Relaxed crystal structures

ZrPo3 (P21/m), relaxed in r2SCAN+D4:
{"group": "P2_1/m", "cell": {"a": 6.218, "b": 3.994, "c": 10.62, "beta": 97.36}, "sites": [["Zr", "2e", 0.213, 0.25, 0.332], ["Po", "2e", 0.0665, 0.25, 0.8302], ["Po", "2e", 0.5821, 0.25, 0.8335], ["Po", "2e", 0.7375, 0.25, 0.4463]]}

ZrBi3 (I4/mcm), relaxed in r2SCAN+D4:
{"group": "I4/mcm", "cell": {"a": 7.332, "c": 17.207}, "sites": [["Zr", "8f", 0, 0, 0.0903], ["Bi", "8h", 0.1567, 0.6567, 0], ["Bi", "16l", 0.3345, 0.8345, 0.1676]]}

ZrBiPo2 (I4/mcm), no spin, relaxed in r2SCAN+D4:
{"group": "I4/mcm", "cell": {"a": 7.224, "c": 18.794}, "sites": [["Zr", "8f", 0, 0, 0.0843], ["Bi", "8h", 0.1516, 0.6516, 0], ["Po", "16l", 0.3417, 0.8417, 0.1587]]}

ZrTe3 (C2/m), relaxed in r2SCAN+D4:
{"group": "C2/m", "cell": {"a": 14.606, "b": 3.867, "c": 8.355, "beta": 92.5}, "sites": [["Zr", "4i", 0.1838, 0, 0.7376], ["Te", "4i", 0.8191, 0, 0.6241], ["Te", "4i", 0.6517, 0, 0.9958], ["Te", "4i", 0.5333, 0, 0.6681]]}

ZrSb3 (Pmc21), relaxed in r2SCAN+D4:
{"group": "Pmc2_1", "cell": {"a": 4.037, "b": 19.997, "c": 7.61}, "sites": [["Zr", "2a", 0, 0.0416, 0.2405], ["Zr", "2b", 0.5, 0.1985, 0.7689], ["Zr", "2b", 0.5, 0.2811, 0.2648], ["Sb", "2b", 0.5, 0.051, 0.9346], ["Sb", "2a", 0, 0.0988, 0.6315], ["Sb", "2b", 0.5, 0.1404, 0.3706], ["Sb", "2a", 0, 0.1904, 0.0719], ["Sb", "2a", 0, 0.2822, 0.5637], ["Sb", "2b", 0.5, 0.3389, 0.8925], ["Sb", "2a", 0, 0.3851, 0.1395], ["Sb", "2b", 0.5, 0.4494, 0.3904], ["Sb", "2a", 0, 0.4243, 0.6535]]}

ZrAs3 (Pnma), relaxed in r2SCAN+D4:
{"group": "Pnma", "cell": {"a": 6.679, "b": 3.668, "c": 67.327}, "sites": [["Zr", "4c", 0.7615, 0.25, 0.262], ["Zr", "4c", 0.3082, 0.75, 0.3059], ["Zr", "4c", 0.8084, 0.75, 0.33], ["Zr", "4c", 0.2596, 0.25, 0.3743], ["Zr", "4c", 0.7602, 0.25, 0.3972], ["As", "4c", 0.4487, 0.75, 0.2637], ["As", "4c", 0.1545, 0.25, 0.2782], ["As", "4c", 0.9142, 0.75, 0.2898], ["As", "4c", 0.6209, 0.25, 0.3041], ["As", "4c", 0.1223, 0.25, 0.3316], ["As", "4c", 0.4151, 0.75, 0.3462], ["As", "4c", 0.657, 0.25, 0.3577], ["As", "4c", -0.0523, 0.75, 0.3722], ["As", "4c", 0.4429, 0.75, 0.3991], ["As", "4c", 0.1489, 0.25, 0.4171], ["As", "4c", 0.9056, 0.75, 0.4263], ["As", "4c", 0.755, 0.25, 0.4633], ["As", "4c", 0.2618, 0.75, 0.4627], ["As", "4c", 0.091, 0.25, 0.4817], ["As", "4c", 0.5875, 0.75, 0.4828]]}

ZrAs3 (P21/m), no spin, relaxed in r2SCAN+D4:
{"group": "P2_1/m", "cell": {"a": 6.773, "b": 3.68, "c": 38.63, "beta": 92.6}, "sites": [["Zr", "2e", 0.2843, 0.25, 0.038], ["Zr", "2e", 0.7952, 0.25, 0.0798], ["Zr", "2e", 0.2659, 0.75, 0.1558], ["Zr", "2e", 0.7761, 0.75, 0.1978], ["Zr", "2e", 0.3483, 0.25, 0.2733], ["Zr", "2e", 0.8433, 0.25, 0.3158], ["As", "2e", 0.8841, 0.25, 0.01], ["As", "2e", 0.594, 0.75, 0.035], ["As", "2e", 0.1065, 0.75, 0.0829], ["As", "2e", 0.4095, 0.25, 0.1078], ["As", "2e", 0.6517, 0.75, 0.1278], ["As", "2e", 0.9545, 0.25, 0.1528], ["As", "2e", 0.4671, 0.25, 0.2004], ["As", "2e", 0.1747, 0.75, 0.2258], ["As", "2e", 0.9434, 0.25, 0.2462], ["As", "2e", 0.6548, 0.75, 0.271], ["As", "2e", 0.1834, 0.75, 0.3182], ["As", "2e", 0.4342, 0.25, 0.3467], ["As", "2e", 0.7169, 0.75, 0.3657], ["As", "2e", 0.9675, 0.25, 0.387], ["As", "2e", 0.7258, 0.25, 0.4369], ["As", "2e", 0.2196, 0.75, 0.4407], ["As", "2e", 0.3705, 0.25, 0.4747], ["As", "2e", 0.8881, 0.75, 0.4715]]}

ZrAs3 (P21/m), relaxed in r2SCAN+D4:
{"group": "P2_1/m", "cell": {"a": 6.795, "b": 3.684, "c": 63.997, "beta": 93.05}, "sites": [["Zr", "2e", 0.2862, 0.25, 0.0229], ["Zr", "2e", 0.7988, 0.25, 0.0481], ["Zr", "2e", 0.2723, 0.75, 0.094], ["Zr", "2e", 0.7849, 0.75, 0.1192], ["Zr", "2e", 0.3572, 0.25, 0.165], ["Zr", "2e", 0.8699, 0.25, 0.1903], ["Zr", "2e", 0.3435, 0.75, 0.2361], ["Zr", "2e", 0.8555, 0.75, 0.2614], ["Zr", "2e", 0.4315, 0.25, 0.3069], ["Zr", "2e", 0.9271, 0.25, 0.3325], ["As", "2e", 0.8849, 0.25, 0.006], ["As", "2e", 0.5952, 0.75, 0.0211], ["As", "2e", 0.1096, 0.75, 0.05], ["As", "2e", 0.4145, 0.25, 0.065], ["As", "2e", 0.6568, 0.75, 0.0771], ["As", "2e", 0.9614, 0.25, 0.0921], ["As", "2e", 0.4759, 0.25, 0.121], ["As", "2e", 0.1861, 0.75, 0.1361], ["As", "2e", 0.9558, 0.25, 0.1481], ["As", "2e", 0.6664, 0.75, 0.1632], ["As", "2e", 0.181, 0.75, 0.1921], ["As", "2e", 0.4857, 0.25, 0.2071], ["As", "2e", 0.7281, 0.75, 0.2192], ["As", "2e", 0.0323, 0.25, 0.2343], ["As", "2e", 0.5469, 0.25, 0.2629], ["As", "2e", 0.2551, 0.75, 0.2783], ["As", "2e", 0.0254, 0.25, 0.2906], ["As", "2e", 0.7374, 0.75, 0.3056], ["As", "2e", 0.2685, 0.75, 0.334], ["As", "2e", 0.5216, 0.25, 0.3511], ["As", "2e", 0.8038, 0.75, 0.3629], ["As", "2e", 0.0551, 0.25, 0.3756], ["As", "2e", 0.8288, 0.25, 0.4061], ["As", "2e", 0.3166, 0.75, 0.4102], ["As", "2e", 0.4652, 0.25, 0.4316], ["As", "2e", -0.0089, 0.75, 0.4268], ["As", "2e", 0.2234, 0.25, 0.462], ["As", "2e", 0.7187, 0.75, 0.4643], ["As", "2e", 0.8716, 0.25, 0.4846], ["As", "2e", 0.3841, 0.75, 0.4828]]}

ZrAs3 (P21/m), no spin, relaxed in r2SCAN+D4:
{"group": "P2_1/m", "cell": {"a": 6.718, "b": 3.684, "c": 66.005, "beta": 96.64}, "sites": [["Zr", "2e", 0.2995, 0.25, 0.0224], ["Zr", "2e", 0.8274, 0.25, 0.0471], ["Zr", "2e", 0.3304, 0.75, 0.0919], ["Zr", "2e", 0.8584, 0.75, 0.1165], ["Zr", "2e", 0.4573, 0.25, 0.1614], ["Zr", "2e", 0.9852, 0.25, 0.186], ["Zr", "2e", 0.4879, 0.75, 0.2308], ["Zr", "2e", 1.0153, 0.75, 0.2557], ["Zr", "2e", 0.6187, 0.25, 0.2997], ["Zr", "2e", 0.1262, 0.25, 0.3259], ["As", "2e", 0.8874, 0.25, 0.0059], ["As", "2e", 0.6087, 0.75, 0.0207], ["As", "2e", 0.1406, 0.75, 0.0488], ["As", "2e", 0.4529, 0.25, 0.0636], ["As", "2e", 0.7049, 0.75, 0.0754], ["As", "2e", 1.0172, 0.25, 0.0901], ["As", "2e", 0.5491, 0.25, 0.1183], ["As", "2e", 0.2704, 0.75, 0.1331], ["As", "2e", 0.0451, 0.25, 0.1449], ["As", "2e", 0.7667, 0.75, 0.1596], ["As", "2e", 0.2987, 0.75, 0.1878], ["As", "2e", 0.6109, 0.25, 0.2025], ["As", "2e", 0.863, 0.75, 0.2144], ["As", "2e", 0.1744, 0.25, 0.2292], ["As", "2e", 0.7067, 0.25, 0.257], ["As", "2e", 0.4249, 0.75, 0.2721], ["As", "2e", 0.2012, 0.25, 0.2845], ["As", "2e", 0.9254, 0.75, 0.2993], ["As", "2e", 0.4757, 0.75, 0.3267], ["As", "2e", 0.7189, 0.25, 0.3434], ["As", "2e", 1.015, 0.75, 0.3567], ["As", "2e", 0.2592, 0.25, 0.3668], ["As", "2e", 0.9475, 0.25, 0.4022], ["As", "2e", 0.4537, 0.75, 0.4029], ["As", "2e", 0.6422, 0.25, 0.4228], ["As", "2e", 0.14, 0.75, 0.4216], ["As", "2e", 0.3661, 0.25, 0.4575], ["As", "2e", 0.8643, 0.75, 0.4577], ["As", "2e", 0.055, 0.25, 0.4772], ["As", "2e", 0.5552, 0.75, 0.4772]]}

ZrSb3 (P21/m), relaxed in r2SCAN+D4:
{"group": "P2_1/m", "cell": {"a": 7.401, "b": 4.046, "c": 41.391, "beta": 90.19}, "sites": [["Zr", "2e", 0.2618, 0.25, 0.0376], ["Zr", "2e", 0.7625, 0.25, 0.0787], ["Zr", "2e", 0.2413, 0.75, 0.154], ["Zr", "2e", 0.7417, 0.75, 0.1951], ["Zr", "2e", 0.2721, 0.25, 0.2707], ["Zr", "2e", 0.7647, 0.25, 0.311], ["Sb", "2e", 0.8694, 0.25, 0.0104], ["Sb", "2e", 0.5698, 0.75, 0.0342], ["Sb", "2e", 0.0706, 0.75, 0.0822], ["Sb", "2e", 0.3709, 0.25, 0.106], ["Sb", "2e", 0.6328, 0.75, 0.1267], ["Sb", "2e", 0.9336, 0.25, 0.1506], ["Sb", "2e", 0.4342, 0.25, 0.1988], ["Sb", "2e", 0.1352, 0.75, 0.2226], ["Sb", "2e", 0.8722, 0.25, 0.2429], ["Sb", "2e", 0.574, 0.75, 0.2673], ["Sb", "2e", 0.0699, 0.75, 0.3116], ["Sb", "2e", 0.3837, 0.25, 0.3421], ["Sb", "2e", 0.6483, 0.75, 0.3636], ["Sb", "2e", 0.9908, 0.25, 0.3728], ["Sb", "2e", 0.7328, 0.25, 0.4326], ["Sb", "2e", 0.2304, 0.75, 0.4306], ["Sb", "2e", 0.3976, 0.25, 0.4698], ["Sb", "2e", 0.9079, 0.75, 0.4701]]}

ZrSb3 (P21/m), relaxed in r2SCAN+D3:
{"group": "P2_1/m", "cell": {"a": 7.379, "b": 4.034, "c": 41.17, "beta": 90.29}, "sites": [["Zr", "2e", 0.262, 0.25, 0.0377], ["Zr", "2e", 0.7631, 0.25, 0.0789], ["Zr", "2e", 0.243, 0.75, 0.1544], ["Zr", "2e", 0.7438, 0.75, 0.1955], ["Zr", "2e", 0.2743, 0.25, 0.2714], ["Zr", "2e", 0.7673, 0.25, 0.3118], ["Sb", "2e", 0.8693, 0.25, 0.0104], ["Sb", "2e", 0.5699, 0.75, 0.0342], ["Sb", "2e", 0.0712, 0.75, 0.0825], ["Sb", "2e", 0.3718, 0.25, 0.1063], ["Sb", "2e", 0.6342, 0.75, 0.127], ["Sb", "2e", 0.9352, 0.25, 0.1509], ["Sb", "2e", 0.4363, 0.25, 0.1993], ["Sb", "2e", 0.1375, 0.75, 0.2231], ["Sb", "2e", 0.8743, 0.25, 0.2435], ["Sb", "2e", 0.5764, 0.75, 0.268], ["Sb", "2e", 0.0726, 0.75, 0.3123], ["Sb", "2e", 0.386, 0.25, 0.343], ["Sb", "2e", 0.651, 0.75, 0.3647], ["Sb", "2e", 0.9955, 0.25, 0.374], ["Sb", "2e", 0.7324, 0.25, 0.4329], ["Sb", "2e", 0.2298, 0.75, 0.4305], ["Sb", "2e", 0.3976, 0.25, 0.4702], ["Sb", "2e", 0.9086, 0.75, 0.4705]]}

ZrSb3 (P21/m), relaxed in r2SCAN+D3:
{"group": "P2_1/m", "cell": {"a": 7.411, "b": 4.011, "c": 55.272, "beta": 94.78}, "sites": [["Zr", "2e", 0.2564, 0.75, 0.0282], ["Zr", "2e", 0.7756, 0.75, 0.059], ["Zr", "2e", 0.3326, 0.25, 0.1155], ["Zr", "2e", 0.8515, 0.25, 0.1463], ["Zr", "2e", 0.3644, 0.75, 0.2028], ["Zr", "2e", 0.8829, 0.75, 0.2334], ["Zr", "2e", 0.4467, 0.25, 0.2905], ["Zr", "2e", 0.9578, 0.25, 0.3201], ["Sb", "2e", 0.6357, 0.75, 0.0078], ["Sb", "2e", 0.9473, 0.25, 0.0256], ["Sb", "2e", 0.4697, 0.25, 0.0617], ["Sb", "2e", 0.1801, 0.75, 0.0794], ["Sb", "2e", 0.9282, 0.25, 0.0951], ["Sb", "2e", 0.6385, 0.75, 0.1128], ["Sb", "2e", 0.161, 0.75, 0.149], ["Sb", "2e", 0.4722, 0.25, 0.1667], ["Sb", "2e", 0.7435, 0.75, 0.1823], ["Sb", "2e", 0.0553, 0.25, 0.2], ["Sb", "2e", 0.5775, 0.25, 0.2364], ["Sb", "2e", 0.2887, 0.75, 0.2542], ["Sb", "2e", 0.0352, 0.25, 0.2693], ["Sb", "2e", 0.746, 0.75, 0.2875], ["Sb", "2e", 0.2658, 0.75, 0.3218], ["Sb", "2e", 0.5834, 0.25, 0.3445], ["Sb", "2e", 0.8652, 0.75, 0.3583], ["Sb", "2e", 0.1911, 0.25, 0.3682], ["Sb", "2e", 0.6543, 0.75, 0.4129], ["Sb", "2e", 0.9684, 0.25, 0.4171], ["Sb", "2e", 0.2654, 0.75, 0.4243], ["Sb", "2e", 0.6758, 0.75, 0.4646], ["Sb", "2e", 0.9732, 0.25, 0.4708], ["Sb", "2e", 0.2857, 0.75, 0.4763]]}

ZrBi3 (P21/m), relaxed in r2SCAN+D4:
{"group": "P2_1/m", "cell": {"a": 7.72, "b": 4.188, "c": 43.035, "beta": 89.87}, "sites": [["Zr", "2e", 0.2587, 0.25, 0.0369], ["Zr", "2e", 0.758, 0.25, 0.0785], ["Zr", "2e", 0.2383, 0.75, 0.1523], ["Zr", "2e", 0.7373, 0.75, 0.1937], ["Zr", "2e", 0.2636, 0.25, 0.268], ["Zr", "2e", 0.7501, 0.25, 0.3095], ["Bi", "2e", 0.8656, 0.25, 0.0108], ["Bi", "2e", 0.5613, 0.75, 0.0351], ["Bi", "2e", 0.0605, 0.75, 0.0803], ["Bi", "2e", 0.364, 0.25, 0.1046], ["Bi", "2e", 0.6322, 0.75, 0.1261], ["Bi", "2e", 0.9365, 0.25, 0.1506], ["Bi", "2e", 0.4351, 0.25, 0.1958], ["Bi", "2e", 0.1293, 0.75, 0.2202], ["Bi", "2e", 0.8568, 0.25, 0.2414], ["Bi", "2e", 0.5556, 0.75, 0.2671], ["Bi", "2e", 0.051, 0.75, 0.3065], ["Bi", "2e", 0.3698, 0.25, 0.3381], ["Bi", "2e", 0.6413, 0.75, 0.3617], ["Bi", "2e", 0.9771, 0.25, 0.3697], ["Bi", "2e", 0.7267, 0.25, 0.4314], ["Bi", "2e", 0.2314, 0.75, 0.4268], ["Bi", "2e", 0.3876, 0.25, 0.4688], ["Bi", "2e", 0.9119, 0.75, 0.4689]]}
